Relaxed surfaces of VTi3MoC5 (R3m)

Miller indices refer to the conventional cell with roughly a = 3.0 Å, c = 37.2 Å. A slab's termination, or an adsorbate's site, needn't be the most stable one. Unless it was free, the lattice is the bulk crystal's, which may come from another functional.

A (1 0 -1 10) slab (25 C, 5 Mo, 15 Ti and 5 V atoms), relaxed in r2SCAN with the first 10 atoms held:
50
Lattice="3.0282 0 0 0 15.2105 0 0 0 23.3649" pbc="T T F"
Ti 1.514 10.72 11.643
C 0 12.243 11.642
Ti 1.514 1.481 11.723
C 0 3.019 11.71
Mo 1.514 4.571 11.689
C 0 6.116 11.672
Ti 1.514 7.656 11.658
C 0 9.173 11.662
V 1.514 13.699 11.688
C 0 15.172 11.722
C 0 3.058 7.294
C 0 6.16 7.328
C 0 0.009 7.373
Ti 1.514 4.595 7.437
Ti 1.514 7.691 7.436
C 0 9.263 7.38
C 0 12.147 7.422
Ti 1.514 13.684 7.509
Mo 1.514 1.539 7.561
V 1.514 10.714 7.592
C 1.514 1.49 9.523
C 1.514 4.609 9.499
Ti 0 6.115 9.521
C 1.514 7.658 9.499
C 1.514 10.73 9.499
Mo 0 3.1 9.562
Ti 0 9.188 9.555
V 0 12.224 9.609
C 1.514 13.667 9.557
Ti 0 15.136 9.627
Ti 0 3.045 13.806
Mo 0 6.077 13.828
Ti 0 9.209 13.774
C 1.514 10.688 13.844
Ti 0 12.235 13.768
C 1.514 13.744 13.805
V 0 15.158 13.761
C 1.514 1.477 13.856
C 1.514 4.542 13.869
C 1.514 7.659 13.857
V 1.514 1.501 15.766
Mo 1.514 7.602 15.831
C 0 0.066 15.929
Ti 1.514 4.528 15.919
Ti 1.514 10.686 15.9
Ti 1.514 13.734 15.861
C 0 2.945 15.977
C 0 9.133 16.022
C 0 12.217 16.008
C 0 6.068 16.082
